Relaxed structures: amorphous Nb34Zr30Y20Sc16 oxide

A learned potential made each cell by melting and quenching, and DFT then relaxed it at 0 K.

A cell of the glass, with its volume free (Nb12O68Sc5Y7Zr10), relaxed in r2SCAN+rVV10:
102
Lattice="10.9126 0 0 0 10.9126 0 0 0 10.9126" pbc="T T T"
O 10.783 8.266 0.138
Sc 10.848 3.569 0.333
Nb 7.737 5.95 0.329
O 7.704 7.984 0.625
O 2.92 0.195 0.916
O 4.77 8.45 0.942
O 7.253 1.842 0.978
O 9.435 4.978 0.974
Y 1.039 9.934 1.23
Nb 9.032 0.864 1.262
O 6.566 4.688 1.325
O 3.074 5.001 1.313
Nb 3.608 7.151 1.352
O 0.005 1.023 1.622
O 9.284 9.849 1.56
O 4.801 2.632 1.699
O 0.007 3.651 2.428
O 2.47 8.04 2.47
Sc 3.723 0.822 2.629
O 8.233 6.48 2.619
O 4.673 6.248 2.766
O 5.71 0.378 2.931
Zr 6.603 2.226 2.926
Nb 3.71 4.073 2.9
Nb 9.501 4.857 2.91
O 8.573 1.283 3.064
O 2.632 2.573 3.086
Sc 6.529 5.552 3.35
O 1.814 10.735 3.334
O 8.072 3.848 3.414
Y 8.673 8.72 3.472
Y 0.587 1.857 3.621
O 5.356 3.77 3.863
O 10.893 8.38 3.896
O 5.388 8.642 4.22
O 3.013 5.073 4.342
O 10.315 5.655 4.393
O 10.368 0.043 4.5
Y 3.595 7.41 4.487
O 3.939 0.67 4.765
Nb 0.92 9.836 4.816
Zr 5.73 10.423 4.849
O 6.695 1.911 4.994
O 7.767 10.12 5.05
O 6.764 5.396 5.21
O 10.443 2.623 5.412
O 8.73 7.677 5.371
Y 8.667 1.248 5.577
O 2.772 9.142 5.629
O 1.535 6.729 5.727
Nb 10.546 7.05 5.704
O 2.159 2.961 5.906
Zr 6.257 3.748 6.143
O 1.369 0.295 6.234
Zr 2.516 5.002 6.407
O 10.832 8.965 6.393
Zr 3.197 1.311 6.498
O 4.057 7.045 6.635
O 4.468 4.48 6.89
O 5.279 9.969 6.901
O 5.03 1.928 7.075
Nb 0.379 2.726 7.126
O 8.038 3.168 7.098
Y 8.437 9.09 7.12
O 0.687 4.564 7.158
O 9.936 6.472 7.408
Nb 3.631 8.836 7.422
O 10.084 0.945 7.545
O 7.543 0.297 7.629
O 6.77 5.401 7.721
Sc 0.633 10.336 8.069
O 1.75 1.94 8.228
O 1.957 8.656 8.249
O 3.457 10.898 8.242
Zr 8.631 4.957 8.304
Nb 5.671 0.595 8.436
Zr 4.959 5.934 8.394
O 2.702 5.577 8.479
O 10.04 3.334 8.623
O 10.081 9.037 8.735
O 4.631 7.969 8.83
Zr 8.736 1.682 8.926
O 7.65 8.639 9.061
O 6.801 2.034 9.23
Y 0.526 7.13 9.244
O 4.542 1.803 9.85
O 9.036 6.458 9.81
O 5.688 10.384 9.85
O 4.5 4.468 9.894
Zr 2.663 1.123 10.037
O 7.674 4.284 9.995
O 1.051 10.738 10
O 0.686 5.135 10.206
O 6.158 6.414 10.185
Nb 2.583 4.814 10.274
Sc 6.006 8.473 10.262
O 8.741 10.853 10.286
Nb 9.059 8.935 10.442
O 1.977 3.007 10.746
O 2.594 6.854 10.663
O 9.522 2.203 10.802
Zr 5.951 3.099 10.775

A cell of the glass, with its volume free (Nb11O67Sc6Y7Zr10), relaxed in r2SCAN+rVV10:
101
Lattice="10.7405 0 0 0 10.7405 0 0 0 10.7405" pbc="T T T"
O 4.049 8.806 0.048
O 8.95 5.378 0.103
O 3.866 3.584 0.244
O 5.052 6.447 0.185
O 6.536 4.359 0.334
O 1.518 9.749 0.526
O 6.487 1.805 0.66
O 0.301 2.402 0.767
Nb 8.14 3.617 1.031
Nb 5.196 7.927 1.377
Zr 7.745 0.326 1.501
O 1.445 4.697 1.484
Nb 10.517 6.028 1.566
Zr 5.011 2.94 1.78
O 2.086 7.437 1.776
O 9.679 7.657 1.847
O 6.981 6.952 1.851
Nb 2.125 9.211 2.202
O 6.515 9.442 2.198
O 8.543 2.014 2.294
O 9.373 4.6 2.314
Nb 1.178 2.126 2.39
O 3.058 2.14 2.506
O 3.971 9.406 2.475
O 6.835 3.687 2.681
O 0.831 0.302 2.773
O 4.614 6.918 2.904
O 8.929 10.156 2.874
O 5.693 1.378 3.128
Y 2.697 5.707 3.147
Zr 8.193 8.207 3.109
O 4.344 4.224 3.259
O 0.458 6.185 3.453
Y 6.272 5.544 3.68
O 0.505 3.015 3.789
Sc 5.342 10.208 3.836
O 1.366 8.896 3.971
O 8.215 6.513 4.188
Zr 7.395 2.266 4.336
Zr 10.28 10.522 4.41
Y 9.92 4.664 4.596
O 3.681 0.105 4.675
Y 3.889 2.34 4.793
O 9.709 8.6 4.797
O 9.049 1.221 4.937
O 6.844 8.934 4.948
O 7.965 3.982 5.228
Nb 0.802 7.511 5.304
O 6.441 0.714 5.398
O 2.21 6.237 5.373
O 5.676 3.245 5.488
O 4.086 8.244 5.619
O 1.093 0.545 5.69
O 2.291 3.528 5.732
O 6.305 6.101 5.916
O 10.206 6.375 5.981
Y 8.245 7.3 6.305
Zr 2.986 10.009 6.355
O 10.58 3.486 6.476
O 1.424 8.656 6.634
Nb 6.819 10.075 6.585
Nb 1.175 2.184 6.687
O 3.185 1.378 6.829
Nb 4.843 7.112 6.849
Zr 6.567 4.226 7.008
O 8.569 9.462 7.033
O 4.2 5.31 7.194
O 4.947 10.235 7.216
Sc 2.243 5.018 7.272
O 6.341 8.193 7.537
O 7.568 2.523 7.628
O 8.754 4.99 7.804
O 0.841 6.486 8.062
O 0.082 1.538 8.18
O 2.245 3.106 8.249
Sc 9.431 3.077 8.181
O 3.856 7.841 8.335
O 5.11 2.909 8.566
O 6.297 5.562 8.642
O 2.697 10.366 8.555
O 7.039 10.641 8.597
Nb 3.455 1.427 8.785
Nb 10.065 5.926 8.988
O 8.645 7.266 8.968
Sc 8.679 9.273 9.138
Zr 5.173 9.316 9.191
O 10.648 9.288 9.161
Zr 6.657 1.78 9.322
O 0.039 4.16 9.335
O 2.675 5.334 9.412
Y 1.805 8.167 9.499
Sc 4.627 4.924 9.615
O 4.896 0.603 9.755
Y 0.295 0.453 10.138
O 8.502 2.686 10.098
O 2.286 1.648 10.227
Sc 7.153 6.407 10.35
Zr 1.818 3.763 10.385
O 6.655 8.506 10.352
O 0.364 6.665 10.561
O 8.843 10.695 10.679

A cell of the glass, with its volume free (Nb11O64Sc5Y6Zr10), relaxed in r2SCAN+rVV10:
96
Lattice="10.7267 0 0 0 10.7267 0 0 0 10.7267" pbc="T T T"
Nb 1.735 1.692 0.291
O 4.572 3.105 0.407
O 2.819 5.252 0.511
Zr 2.477 7.44 0.5
Nb 6.352 2.785 0.693
Zr 0.635 4.894 0.731
O 0.256 0.562 0.822
Sc 8.153 5.081 0.926
Nb 7.456 10.608 0.994
O 3.118 1.105 1.208
O 6.278 9.19 1.333
O 1.114 3.092 1.544
O 6.131 4.631 1.627
O 8.031 3.083 1.705
O 6.042 1.106 1.825
O 4.363 6.916 1.836
Zr 4.145 4.579 1.893
O 1.137 6.63 1.866
Y 4.278 10.198 1.926
O 9.837 5.08 2.129
O 7.822 6.807 2.051
O 2.403 8.864 2.176
O 8.633 0.222 2.39
Y 9.955 2.225 2.375
Nb 6.181 7.442 2.68
O 10.14 8.752 2.854
O 3.945 2.953 3.089
O 1.189 1.172 3.416
Zr 10.144 6.767 3.374
Sc 1.034 9.903 3.42
O 4.7 8.745 3.576
Zr 2.951 7.454 3.69
O 3.533 5.43 3.806
O 7.138 8.588 3.863
O 4.046 0.536 3.98
O 6.019 6.243 4.159
Zr 8.758 9.778 4.201
Y 5.802 1.93 4.383
Nb 2.509 2.173 4.352
O 9.469 2.396 4.391
O 1.102 6.804 4.401
O 1.556 3.697 4.678
O 2.283 9.203 4.778
O 7.457 0.398 5.115
O 7.104 3.593 5.13
O 9.773 5.163 5.103
O 9.14 7.818 5.077
O 10.459 10.1 5.175
Nb 4.565 5.19 5.442
Zr 4.156 9.717 5.401
O 4.466 3.373 5.495
O 3.9 7.393 5.54
Nb 8.871 3.586 5.634
Sc 7.144 7.357 5.641
Sc 1.157 5.337 5.881
O 2.362 1.443 6.055
O 5.165 0.656 6.292
O 5.945 8.824 6.344
O 5.918 5.932 6.703
Zr 10.385 8.693 6.742
O 3.205 5.399 6.756
Nb 6.791 0.081 7.006
O 0.473 6.938 6.994
O 9.683 2.539 7.073
O 8.432 9.535 7.172
O 8.068 6.983 7.474
Sc 4.452 7.422 7.535
O 3.634 9.357 7.457
O 0.852 4.356 7.601
Y 1.024 2.041 7.708
O 8.205 4.437 7.728
O 7.266 1.691 7.756
O 0.825 9.876 7.965
Y 9.985 5.895 8.54
Nb 6.721 5.516 8.611
O 9.76 8.253 8.844
Nb 7.728 8.44 8.816
O 6.569 9.959 8.776
Zr 8.632 2.659 8.912
Y 2.689 5.004 8.915
O 4.965 5.091 8.924
O 6.046 7.444 8.886
O 3.08 7.373 9.081
Nb 2.688 9.508 9.063
O 10.125 1.259 9.198
O 2.222 0.63 9.369
O 1.793 3.119 9.693
Zr 10.451 10.053 9.804
O 7.093 3.868 9.935
O 0.94 6.167 9.927
O 7.99 6.363 9.935
O 9.73 4.19 10.27
O 7.472 1.354 10.441
O 1.252 8.877 10.369
O 8.52 9.546 10.489
O 3.772 9.348 10.566

A cell of the glass, with its volume free (Nb12O68Sc5Y7Zr10), relaxed in r2SCAN+rVV10:
102
Lattice="11.0644 0 0 0 11.0644 0 0 0 11.0644" pbc="T T T"
Nb 7.962 7.208 0.04
Nb 6.881 0.576 0.192
Zr 9.971 9.762 0.207
O 6.135 7.22 0.337
O 2.544 1.85 0.499
O 3.958 9.534 0.456
O 8.719 5.664 0.742
O 8.302 8.689 1.125
Zr 2.845 3.73 1.195
Sc 3.678 0.465 1.439
O 1.831 10.386 1.397
O 8.115 0.93 1.613
O 4.253 5.365 1.557
O 2.299 7.595 1.772
O 5.724 0.063 1.914
O 0.436 1.601 1.938
O 10.408 4.351 1.89
Y 5.756 8.861 1.956
O 4.25 2.513 2.142
O 10.338 10.088 2.198
O 6.76 4.451 2.488
Nb 8.646 4.769 2.708
Nb 0.752 11.021 2.765
O 2.006 3.864 3.051
Nb 5.247 5.428 3.138
O 6.142 7.036 3.172
Zr 7.214 0.466 3.337
Zr 0.036 3.133 3.396
O 3.95 9.298 3.418
O 2.768 0.648 3.532
Nb 2.639 7.95 3.53
O 7.069 9.553 3.618
O 9.004 3.255 3.728
O 8.728 6.233 3.743
O 3.655 6.489 4.002
Zr 4.121 2.28 4.109
O 1.378 9.569 4.245
O 6.11 1.889 4.264
O 10.964 1.102 4.465
O 4.578 4.244 4.52
O 1.283 7.072 4.698
O 0.159 4.277 4.986
Y 7.748 7.868 4.959
O 8.016 0.349 5.222
O 9.95 9.558 5.187
Nb 3.03 10.527 5.244
Y 2.314 4.978 5.274
O 4.514 0.495 5.543
O 2.683 2.604 5.606
Nb 0.202 8.348 5.711
O 5.936 7.145 5.846
Nb 9.755 0.545 5.859
O 10.109 6.954 6.026
O 3.31 8.857 5.986
Y 6.353 1.401 6.534
O 1.879 0.212 6.581
O 9.251 2.225 6.615
Y 10.207 4.202 6.961
O 8.36 5.584 7.066
O 3.024 6.214 7.117
O 1.356 4.132 7.169
Zr 4.628 7.475 7.159
O 8.179 8.469 7.204
Nb 2.077 2.284 7.426
O 10.33 11.027 7.523
O 6.254 3.327 7.646
O 0.351 8.551 7.579
O 7.653 0.256 7.809
Zr 9.553 7.18 8.077
O 4.986 0.988 8.244
O 3.443 3.236 8.2
O 5.437 9.15 8.193
O 0.289 2.4 8.443
Nb 7.131 4.853 8.373
Sc 1.051 10.423 8.423
O 5.492 6.11 8.516
Zr 7.433 9.619 8.675
Y 9.128 1.621 8.944
Y 2.118 5.22 8.913
O 10.819 5.71 8.87
O 2.249 0.993 8.984
O 8.768 3.899 8.955
O 7.961 6.505 9.323
O 2.621 9.421 9.291
Sc 4.408 10.504 9.429
Zr 5.087 2.666 9.47
O 9.09 8.487 9.78
O 7.07 1.956 10.045
O 6.322 4.369 10.129
O 0.046 11.058 10.131
O 3.057 6.873 10.262
O 8.514 10.905 10.287
O 3.793 4.134 10.407
Zr 0.868 1.852 10.484
Sc 4.936 5.782 10.531
O 6.272 9.96 10.474
Sc 10.171 4.421 10.686
O 4.867 1.063 10.82
O 10.031 2.494 10.788
O 1.172 4.02 10.81
O 0.504 8.499 10.902
Nb 2.391 8.489 11.003

A cell of the glass, with its volume free (Nb11O67Sc6Y7Zr10), relaxed in r2SCAN+rVV10:
101
Lattice="11.0085 0 0 0 11.0085 0 0 0 11.0085" pbc="T T T"
O 5.021 0.924 0.208
O 6.667 9.697 0.245
O 2.817 5.56 0.314
Sc 0.396 0.118 0.533
O 0.728 3.464 0.45
Nb 3.604 0.087 1.028
O 5.596 5.315 1.049
O 9.277 10.916 0.954
Sc 7.355 6.287 1.135
Nb 2.833 7.282 1.082
Y 9.598 3.728 1.202
O 8.685 7.916 1.326
O 3.054 3.308 1.448
O 3.651 9.073 1.437
O 1.044 7.237 1.543
O 2.099 1.066 1.715
O 10.654 1.743 1.917
Zr 10.522 8.528 1.988
Sc 7.388 9.375 2.15
O 7.246 0.544 2.193
O 0.636 10.161 2.344
Sc 4.407 4.51 2.426
Nb 1.422 2.987 2.502
O 6.314 7.657 2.487
Nb 9.151 0.845 2.74
O 8.408 2.657 2.73
O 3.665 6.74 2.67
O 0.087 4.34 2.757
O 7.998 5.449 2.941
O 4.141 10.918 2.878
O 5.761 3.293 3.224
O 9.07 9.749 3.241
Zr 4.538 8.782 3.366
O 2.521 4.122 3.713
Sc 2.066 0.066 3.844
O 6.199 9.77 3.846
O 10.822 7.864 3.976
O 1.175 1.966 4.147
Nb 7.558 3.882 4.103
Y 5.716 0.99 4.28
Y 0.639 5.753 4.335
Sc 7.115 7.049 4.267
O 2.905 9.209 4.523
O 9.462 0.748 4.625
O 3.609 1.317 4.87
O 9.162 3.647 4.986
O 5.173 7.471 4.968
Zr 9.799 9.592 5.195
O 0.717 10.328 5.248
O 6.845 5.372 5.258
O 6.64 2.818 5.526
O 4.169 4.826 5.489
Zr 2.889 3.017 5.584
O 8.349 7.995 5.551
O 2.094 6.669 5.774
Y 10.406 2.251 6.053
O 1.111 4 6.06
O 10.424 5.743 6.125
O 6.702 0.228 6.247
Nb 4.034 6.615 6.16
Zr 1.66 8.731 6.154
Zr 5.953 4.222 6.817
O 10.71 8.404 6.767
O 1.448 1.621 6.94
O 4.272 2.999 7.146
Zr 9.117 6.862 7.1
O 3.447 8.237 7.118
O 9.451 10.581 7.078
O 8.547 2.166 7.527
Nb 7.804 0.477 7.645
Nb 0.513 5.004 7.721
O 7.973 5.3 7.692
O 4.994 6.013 7.674
O 1.483 9.719 8.085
O 3.64 0.275 8.191
O 10.394 3.681 8.313
Nb 1.799 0.693 8.475
O 10.778 6.473 8.521
O 5.973 9.116 8.509
O 8.805 8.126 8.718
O 6.361 3.673 8.784
O 2.065 4.799 8.838
Zr 10.443 9.492 8.884
Y 3.766 9.24 8.968
O 6.616 0.923 9.114
Y 4.742 2.015 9.063
Zr 8.363 3.867 9.132
O 0.104 0.448 9.43
O 8.487 10.436 9.476
O 2.364 2.077 9.67
Nb 7.237 8.697 9.707
Y 4.934 5.721 9.983
O 4.217 3.704 10.251
O 6.722 7.011 10.281
O 3.742 7.593 10.334
Nb 2.349 3.839 10.524
O 2.509 10.505 10.581
O 8.507 2.376 10.668
O 8.544 5.014 10.808
O 10.917 9.184 10.798
Zr 7.509 0.661 10.995

A cell of the glass, with its volume free (Nb11O64Sc5Y6Zr10), relaxed in r2SCAN+rVV10:
96
Lattice="10.6938 0 0 0 10.6938 0 0 0 10.6938" pbc="T T T"
Zr 0.291 8.9 0.068
O 2.214 9.438 0.122
Sc 6.854 5.769 0.629
O 5.779 7.436 0.661
O 9.312 5.098 0.77
O 9.748 10.406 0.806
O 5.148 2.076 0.851
O 4.866 4.861 1.061
Nb 8.793 3.293 1.243
O 9.705 7.905 1.33
O 4.727 9.581 1.472
O 1.954 1.467 1.581
O 7.84 1.49 1.552
Nb 6.028 0.54 1.718
O 3.036 7.237 1.668
Zr 2.649 10.278 2.021
O 2.346 4.19 2.208
Sc 3.828 2.778 2.307
O 0.78 9.356 2.348
Nb 3.548 5.658 2.378
O 7.469 6.574 2.419
O 7.411 9.619 2.37
O 7.441 3.9 2.539
Sc 9.508 6.351 2.538
Nb 9.347 9.667 2.538
Zr 5.94 8.16 2.577
O 4.257 0.817 2.663
O 9.886 2.987 2.747
O 5.088 6.516 3.357
O 9.829 0.379 3.648
O 4.829 4.03 3.562
O 6.389 1.01 3.656
Y 1.051 2.131 3.706
Sc 8.081 2.059 3.835
O 0.533 6.327 3.76
O 9.405 8.274 3.907
Zr 6.619 5.114 4.02
O 2.281 10.657 4.001
O 4.814 9.218 4.209
O 3.192 2.305 4.296
O 3.065 5.774 4.394
O 8.718 5.631 4.503
Zr 4.448 0.521 4.763
O 6.78 7.399 4.841
Y 0.856 9.186 4.752
O 7.178 3.378 5.072
O 1.548 4.057 5.153
Zr 3.766 3.97 5.429
Nb 1.237 6.123 5.423
Nb 8.543 7.259 5.425
Y 4.445 7.347 5.481
O 2.266 7.786 5.596
O 8.321 1.398 5.768
O 0.242 2.06 5.773
O 5.449 5.285 5.878
O 5.017 2.396 6.094
O 10.521 7.501 6.107
O 3.245 0.17 6.428
O 8.217 9.084 6.464
O 5.911 0.27 6.619
O 0.084 9.983 6.609
Nb 6.866 2.324 6.746
O 0.058 5.089 6.867
Nb 1.004 3.427 6.984
O 2.824 5.515 6.968
Zr 9.819 0.932 7.062
O 8.452 6.594 7.243
O 2.819 3.015 7.325
O 5.612 7.655 7.463
O 7.401 3.836 7.662
Zr 6.561 9.401 7.713
Sc 6.529 5.778 7.774
Zr 9.729 8.632 7.85
Nb 3.986 0.815 7.981
O 8.051 1.192 8.224
O 0.103 2.256 8.234
O 5.419 2.12 8.67
Nb 2.942 5.087 8.839
O 4.7 9.913 8.763
O 4.962 4.93 8.873
Y 9.57 5.454 8.982
O 1.117 4.405 9.088
O 8.03 9.213 9.069
O 10.309 10.211 9.11
O 2.622 0.968 9.154
O 10.534 7.437 9.311
O 7.54 6.047 9.502
O 2.857 6.705 9.585
Zr 8.44 0.471 10.093
Nb 5.295 3.377 10.091
O 3.281 3.521 10.143
Y 1.331 2.332 10.231
Y 4.121 8.366 10.327
O 6.579 0.037 10.638
O 9.687 2.311 10.558
O 7.076 3.672 10.598
